Relaxed point defects in In2C3N6 (R-3c)

Each is one defect in a periodic cell, named by the atoms that it adds and removes. Nearby atoms may have rearranged, and its site needn't be the most stable one. Unless it was free, the lattice is the bulk crystal's, which may come from another functional.

One N vacancy (C18In12N35, atomic moments summing to 0.7 μB), loosely relaxed in r2SCAN:
65
Lattice="-3.0472 -1.7593 -9.6381 -9.1415 -5.2778 0 -9.1415 5.2778 0" pbc="T T T"
In -9.096 1.743 -9.594
In -15.239 1.729 -9.522
N -14.01 -3.946 -8.524
N -11.542 -1.759 -8.477
N -5.387 -1.783 -8.466
N -7.846 0.271 -8.53
N -10.877 -4.941 -8.379
N -17.608 -1.774 -8.396
N -13.984 0.278 -8.449
N -10.954 1.374 -8.408
N -7.923 -3.894 -8.201
C -14.318 -3.698 -7.363
C -11.272 -1.61 -7.292
C -5.144 -1.621 -7.279
C -14.048 0.008 -7.257
C -7.897 0.003 -7.342
C -10.966 -5.238 -7.194
C -17.386 -1.608 -7.202
C -11.256 1.59 -7.241
C -8.254 -3.684 -7.047
N -14.653 -3.512 -6.194
N -11.028 -1.406 -6.107
N -4.921 -1.41 -6.091
N -14.068 -0.251 -6.061
N -7.897 -0.257 -6.142
N -11.59 1.747 -6.071
N -11.005 -5.524 -6
N -17.173 -1.384 -6.017
N -8.621 -3.517 -5.873
In -15.28 -1.742 -4.964
In -9.118 -1.604 -4.965
In -3.079 -1.757 -4.911
In -12.228 0.017 -4.774
In -6.084 0.035 -4.82
In -9.199 -5.24 -4.618
N -13.451 -1.452 -3.682
N -10.338 -0.347 -3.67
N -6.742 1.805 -3.656
N -7.338 -1.427 -3.642
N -16.457 -0.307 -3.562
N -4.272 -0.345 -3.618
N -10.41 3.84 -3.587
N -12.822 1.784 -3.537
N -9.803 -3.577 -2.828
C -13.402 -1.764 -2.497
C -7.226 -1.753 -2.459
C -10.07 -0.126 -2.488
C -7.014 1.93 -2.467
C -4.033 -0.222 -2.423
C -16.177 -0.142 -2.381
C -13.097 1.904 -2.351
C -10.35 3.529 -2.401
C -10.165 -3.313 -1.714
N -13.398 -2.078 -1.317
N -7.17 -2.045 -1.273
N -9.794 0.019 -1.313
N -7.261 2.106 -1.28
N -3.754 -0.124 -1.235
N -15.864 -0.028 -1.203
N -13.342 2.067 -1.157
N -10.343 3.224 -1.22
In -12.091 -3.57 -0.261
In -9.112 1.756 -0.113
In -9.09 -1.806 -0.036
In -15.208 1.739 -0.044

One N vacancy (C18In12N35, charge +1), loosely relaxed in HSE06:
65
Lattice="-3.0472 -1.7593 -9.6381 -9.1415 -5.2778 0 -9.1415 5.2778 0" pbc="T T T"
In -9.102 1.754 -9.589
In -6.125 -3.527 -9.508
In -12.047 -3.384 -9.464
N -13.944 -3.941 -8.596
N -5.423 -1.729 -8.451
N -7.841 0.326 -8.461
N -10.911 -4.914 -8.372
N -17.624 -1.741 -8.42
N -11.479 -1.612 -8.412
N -13.987 0.326 -8.427
N -10.957 1.428 -8.413
N -7.958 -3.868 -8.229
C -14.26 -3.714 -7.418
C -5.147 -1.588 -7.269
C -7.872 0.025 -7.285
C -10.972 -5.255 -7.199
C -17.353 -1.598 -7.239
C -11.219 -1.508 -7.224
C -14.022 0.01 -7.248
C -11.252 1.604 -7.242
C -8.272 -3.675 -7.074
N -14.592 -3.538 -6.266
N -17.106 -1.41 -6.059
N -4.899 -1.407 -6.088
N -14.004 -0.304 -6.07
N -7.85 -0.279 -6.098
N -11.579 1.729 -6.07
N -10.977 -5.587 -6.029
N -10.988 -1.366 -6.04
N -8.63 -3.527 -5.895
In -15.23 -1.753 -4.974
In -9.107 -1.619 -4.959
In -12.203 3.501 -4.913
In -6.067 0.013 -4.785
In -18.3 -0.04 -4.699
In -12.205 0.018 -4.717
N -6.681 1.796 -3.665
N -13.428 -1.455 -3.644
N -7.367 -1.436 -3.577
N -10.329 -0.402 -3.579
N -4.262 -0.368 -3.599
N -16.441 -0.324 -3.595
N -10.388 3.814 -3.61
N -12.808 1.784 -3.525
N -9.987 -3.674 -3.046
C -13.372 -1.781 -2.47
C -6.988 1.937 -2.487
C -7.366 -1.784 -2.41
C -16.163 -0.157 -2.419
C -10.044 -0.209 -2.405
C -4.017 -0.197 -2.416
C -13.122 1.936 -2.357
C -10.359 3.514 -2.426
C -10.459 -3.532 -1.986
N -13.369 -2.099 -1.292
N -7.264 2.125 -1.314
N -7.401 -2.137 -1.237
N -3.739 -0.066 -1.234
N -15.846 -0.036 -1.246
N -9.742 -0.046 -1.236
N -13.408 2.143 -1.184
N -10.389 3.216 -1.246
In -12.127 -3.554 -0.211
In -15.242 1.735 -0.067
In -9.119 1.825 -0.125

One N vacancy (C18In12N35, charge -1), loosely relaxed in HSE06:
65
Lattice="-3.0472 -1.7593 -9.6381 -9.1415 -5.2778 0 -9.1415 5.2778 0" pbc="T T T"
In -9.216 1.77 -9.577
In -15.292 1.624 -9.529
N -11.384 -1.691 -8.527
N -14.034 0.117 -8.531
N -10.965 -4.966 -8.426
N -13.79 -3.562 -8.38
N -17.722 -1.753 -8.384
N -8.037 0.34 -8.433
N -11.085 1.452 -8.424
N -5.405 -2.099 -8.281
N -7.981 -3.97 -8.222
C -11.154 -1.544 -7.34
C -14.046 -0.078 -7.325
C -7.975 0.077 -7.259
C -11.002 -5.268 -7.241
C -14.128 -3.505 -7.229
C -17.41 -1.595 -7.218
C -11.323 1.625 -7.242
C -8.281 -3.718 -7.078
C -5.175 -1.836 -7.134
N -10.98 -5.577 -6.061
N -14.56 -3.484 -6.068
N -17.122 -1.379 -6.051
N -10.94 -1.36 -6.149
N -14.038 -0.262 -6.124
N -7.85 -0.217 -6.066
N -11.579 1.753 -6.053
N -4.935 -1.482 -5.974
N -8.613 -3.518 -5.901
In -9.044 -1.594 -4.985
In -3.096 -1.751 -4.878
In -15.234 -1.741 -4.944
In -12.196 -0.01 -4.808
In -6.015 0.068 -4.822
In -9.167 -5.282 -4.692
N -13.418 -1.417 -3.732
N -10.316 -0.389 -3.669
N -7.297 -1.379 -3.584
N -16.455 -0.33 -3.582
N -4.23 -0.315 -3.614
N -6.745 1.809 -3.617
N -10.399 3.861 -3.611
N -12.753 1.736 -3.514
N -9.64 -3.569 -3.039
C -13.539 -1.616 -2.516
C -10.044 -0.188 -2.493
C -7.054 1.954 -2.451
C -7.181 -1.671 -2.408
C -4.122 -0.376 -2.387
C -16.266 -0.124 -2.392
C -10.374 3.526 -2.434
C -13.077 1.789 -2.341
C -9.616 -3.14 -1.946
N -13.659 -1.871 -1.351
N -9.76 -0.039 -1.324
N -7.344 2.148 -1.279
N -10.407 3.179 -1.272
N -7.122 -1.944 -1.216
N -3.979 -0.392 -1.19
N -16.069 0.035 -1.201
N -13.358 1.88 -1.153
In -12.098 -3.576 -0.276
In -15.257 1.734 -0.074
In -9.147 1.746 -0.135
In -9.043 -1.749 -0.018

One N vacancy (C18In12N35, charge -2, atomic moments summing to 0.7 μB), relaxed in HSE06:
65
Lattice="-3.0472 -1.7593 -9.6381 -9.1415 -5.2778 0 -9.1415 5.2778 0" pbc="T T T"
In -12.16 -3.556 -9.601
In -9.118 1.765 -9.53
N -7.887 -3.889 -8.618
N -11.54 -1.746 -8.515
N -13.974 0.282 -8.481
N -11.02 1.396 -8.466
N -10.913 -4.941 -8.422
N -14.044 -3.811 -8.379
N -17.644 -1.762 -8.363
N -5.431 -1.826 -8.441
N -7.903 0.303 -8.415
C -7.846 -3.472 -7.444
C -11.244 -1.61 -7.336
C -5.198 -1.634 -7.264
C -14.009 -0.031 -7.303
C -11.286 1.589 -7.293
C -11.043 -5.245 -7.24
C -14.352 -3.615 -7.222
C -17.395 -1.542 -7.179
C -7.987 0.054 -7.212
N -7.705 -3.065 -6.335
N -10.964 -1.44 -6.165
N -11.122 -5.514 -6.062
N -14.707 -3.476 -6.053
N -4.963 -1.373 -6.092
N -13.99 -0.348 -6.124
N -11.577 1.733 -6.118
N -17.177 -1.26 -6.02
N -8.05 -0.185 -6.024
In -9.083 -2.022 -4.969
In -3.094 -1.747 -4.973
In -15.354 -1.671 -4.93
In -12.157 -0.06 -4.815
In -6.16 0.033 -4.791
In -9.35 -4.824 -4.369
N -10.351 -0.542 -3.657
N -12.773 1.748 -3.703
N -13.482 -1.407 -3.642
N -7.321 -1.44 -3.625
N -4.284 -0.33 -3.648
N -6.773 1.82 -3.606
N -10.416 3.887 -3.646
N -16.488 -0.311 -3.515
C -13.446 -1.747 -2.466
C -10.082 -0.249 -2.501
C -4.019 -0.185 -2.463
C -13.076 1.835 -2.517
C -10.371 3.517 -2.488
C -7.236 -1.757 -2.446
C -7.027 1.936 -2.423
C -16.175 -0.157 -2.35
N -9.86 -4.136 -2.073
N -13.46 -2.092 -1.298
N -7.214 -2.064 -1.27
N -3.729 -0.075 -1.287
N -9.791 -0.032 -1.337
N -13.336 1.962 -1.341
N -10.373 3.149 -1.322
C -10.199 -3.382 -1.22
N -15.853 -0.036 -1.176
N -7.258 2.094 -1.235
In -9.129 1.721 -0.171
In -15.202 1.744 -0.054
In -3.064 1.733 -0.087
In -12.164 3.478 -0.045

One N vacancy (C18In12N35, charge -3), loosely relaxed in HSE06:
65
Lattice="-3.0472 -1.7593 -9.6381 -9.1415 -5.2778 0 -9.1415 5.2778 0" pbc="T T T"
In -12.074 -3.415 -9.632
In -15.28 1.558 -9.586
In -9.074 1.75 -9.553
N -11.056 -5.005 -8.585
N -11.331 -1.663 -8.475
N -13.998 0.086 -8.499
N -7.967 -3.964 -8.425
N -13.807 -3.437 -8.368
N -17.601 -1.795 -8.379
N -7.964 0.285 -8.389
N -10.992 1.443 -8.4
N -5.407 -2.192 -8.257
C -11.277 -5.429 -7.439
C -8.169 -3.469 -7.308
C -11.136 -1.55 -7.278
C -14.037 -0.132 -7.301
C -14.115 -3.47 -7.207
C -17.298 -1.707 -7.193
C -7.993 0.141 -7.187
C -11.325 1.583 -7.238
C -5.296 -1.943 -7.089
N -11.405 -5.808 -6.314
N -8.344 -3.071 -6.193
N -10.961 -1.396 -6.078
N -14.047 -0.336 -6.102
N -11.687 1.676 -6.079
N -14.506 -3.521 -6.034
N -17.056 -1.562 -6.017
N -7.975 -0.013 -5.967
N -5.15 -1.619 -5.908
In -3.233 -1.858 -4.898
In -15.213 -1.792 -4.899
In -9.087 -1.543 -4.891
In -12.221 -0.036 -4.78
In -6.053 0.061 -4.814
In -9.28 -5.209 -4.665
N -13.304 -1.565 -3.731
N -4.229 -0.31 -3.653
N -10.297 -0.04 -3.682
N -7.29 -1.347 -3.587
N -13.038 1.644 -3.608
N -6.687 1.769 -3.551
N -10.611 3.489 -3.596
N -16.246 -0.458 -3.496
N -9.881 -2.743 -3.061
C -13.403 -1.769 -2.516
C -10.014 0.069 -2.502
C -7.161 -1.652 -2.413
C -4.067 -0.351 -2.433
C -13.212 1.719 -2.403
C -6.968 1.919 -2.381
C -10.494 3.329 -2.409
C -16.081 -0.237 -2.323
C -9.773 -2.714 -1.894
N -13.515 -2.028 -1.348
N -9.693 0.107 -1.328
N -7.094 -1.943 -1.235
N -3.869 -0.365 -1.244
N -13.369 1.824 -1.2
N -7.23 2.113 -1.204
N -10.37 3.211 -1.185
N -15.96 -0.043 -1.113
In -11.977 -3.669 -0.177
In -9.087 1.829 -0.1
In -15.26 1.699 -0.011

One N vacancy (C18In12N35, atomic moments summing to 0.7 μB), loosely relaxed in HSE06:
65
Lattice="-3.0472 -1.7593 -9.6381 -9.1415 -5.2778 0 -9.1415 5.2778 0" pbc="T T T"
In -9.107 1.746 -9.591
In -15.251 1.738 -9.513
N -14.009 -3.946 -8.501
N -11.562 -1.761 -8.492
N -7.851 0.293 -8.526
N -10.875 -4.925 -8.376
N -17.631 -1.759 -8.395
N -5.426 -1.775 -8.439
N -13.987 0.288 -8.445
N -10.957 1.379 -8.407
N -7.927 -3.895 -8.19
C -14.307 -3.705 -7.342
C -11.275 -1.602 -7.315
C -5.158 -1.614 -7.263
C -14.04 0 -7.261
C -7.885 0.016 -7.344
C -10.956 -5.242 -7.2
C -17.383 -1.595 -7.21
C -11.262 1.589 -7.246
C -8.266 -3.692 -7.045
N -14.629 -3.519 -6.172
N -7.871 -0.259 -6.152
N -11.013 -1.392 -6.141
N -4.911 -1.403 -6.084
N -14.049 -0.28 -6.075
N -11.597 1.745 -6.079
N -10.988 -5.546 -6.015
N -17.153 -1.379 -6.031
N -8.643 -3.523 -5.874
In -15.263 -1.753 -4.964
In -9.112 -1.589 -4.996
In -3.071 -1.752 -4.914
In -12.22 0.007 -4.77
In -6.08 0.031 -4.799
In -9.196 -5.259 -4.625
N -13.45 -1.436 -3.669
N -10.349 -0.377 -3.679
N -7.345 -1.42 -3.645
N -4.272 -0.351 -3.606
N -16.458 -0.313 -3.564
N -6.723 1.798 -3.643
N -10.417 3.846 -3.58
N -12.797 1.78 -3.522
N -9.827 -3.625 -2.783
C -13.402 -1.762 -2.491
C -7.235 -1.757 -2.469
C -10.073 -0.141 -2.503
C -7.008 1.935 -2.463
C -4.028 -0.22 -2.416
C -16.172 -0.143 -2.391
C -10.36 3.531 -2.398
C -13.083 1.908 -2.345
C -10.181 -3.323 -1.684
N -13.402 -2.088 -1.318
N -7.175 -2.056 -1.291
N -9.796 0.024 -1.338
N -7.269 2.118 -1.285
N -3.751 -0.112 -1.234
N -15.851 -0.022 -1.219
N -13.342 2.078 -1.158
N -10.357 3.22 -1.224
In -12.094 -3.561 -0.248
In -15.207 1.749 -0.058
In -9.114 1.755 -0.128
In -9.095 -1.803 -0.029

One interstitial Ag atom (AgC18In12N36), relaxed in r2SCAN with the lattice free:
67
Lattice="0.002 -3.5247 9.6554 -9.153 -5.2836 -0.0006 18.3045 0.0025 0.0047" pbc="T T T"
In -3.033 -1.79 0.042
In 3.059 -1.787 0.09
In 9.171 -1.773 0.066
N -5.458 -5.288 1.249
N 0.645 -5.275 1.226
N 6.748 -5.298 1.244
N -1.803 -3.212 1.239
N 10.4 -3.203 1.24
N 1.204 -2.135 1.247
N 7.329 -2.137 1.238
N 4.298 -3.206 1.257
N 13.423 -2.132 1.26
C 0.94 -5.151 2.403
C 7.021 -5.211 2.427
C -5.162 -5.15 2.426
C -1.863 -3.499 2.42
C 4.263 -3.535 2.433
C 10.364 -3.525 2.416
C 0.947 -1.948 2.426
C 7.069 -1.945 2.416
C 13.22 -1.935 2.442
N 7.254 -5.081 3.63
N 1.202 -4.974 3.585
N -4.897 -4.949 3.603
N 4.303 -3.867 3.61
N -1.867 -3.771 3.622
N 10.394 -3.846 3.596
N 0.655 -1.816 3.607
N 6.773 -1.812 3.595
N 13.006 -1.792 3.649
In -3.037 -5.327 4.74
In 3.049 -5.29 4.749
In 9.188 -5.298 4.743
Ag 15.27 -1.783 4.83
In 0.033 -3.561 4.907
In 12.198 -3.551 4.917
In 6.119 -3.525 4.916
N 8.38 -7.057 6.011
N 2.427 -7.036 6.048
N 4.949 -5.081 6.033
N -1.221 -4.985 6.046
N 14.133 -3.768 6.03
N -3.691 -7.039 6.06
N 10.993 -5.003 6.064
N 1.881 -3.878 6.07
N 7.979 -3.902 6.052
C -3.986 -6.907 7.24
C 2.135 -6.904 7.23
C 8.167 -6.914 7.218
C 4.945 -5.352 7.236
C -1.181 -5.317 7.222
C 11.023 -5.324 7.244
C 8.245 -3.702 7.23
C 14.365 -3.639 7.233
C 2.142 -3.701 7.253
N -4.247 -6.714 8.417
N 1.878 -6.717 8.408
N 7.963 -6.718 8.4
N -1.215 -5.645 8.399
N 4.885 -5.64 8.416
N 10.986 -5.646 8.42
N 2.438 -3.577 8.43
N 8.54 -3.564 8.407
N 14.639 -3.552 8.416
In -6.088 -7.079 9.589
In 0.023 -7.065 9.565
In 6.115 -7.062 9.613
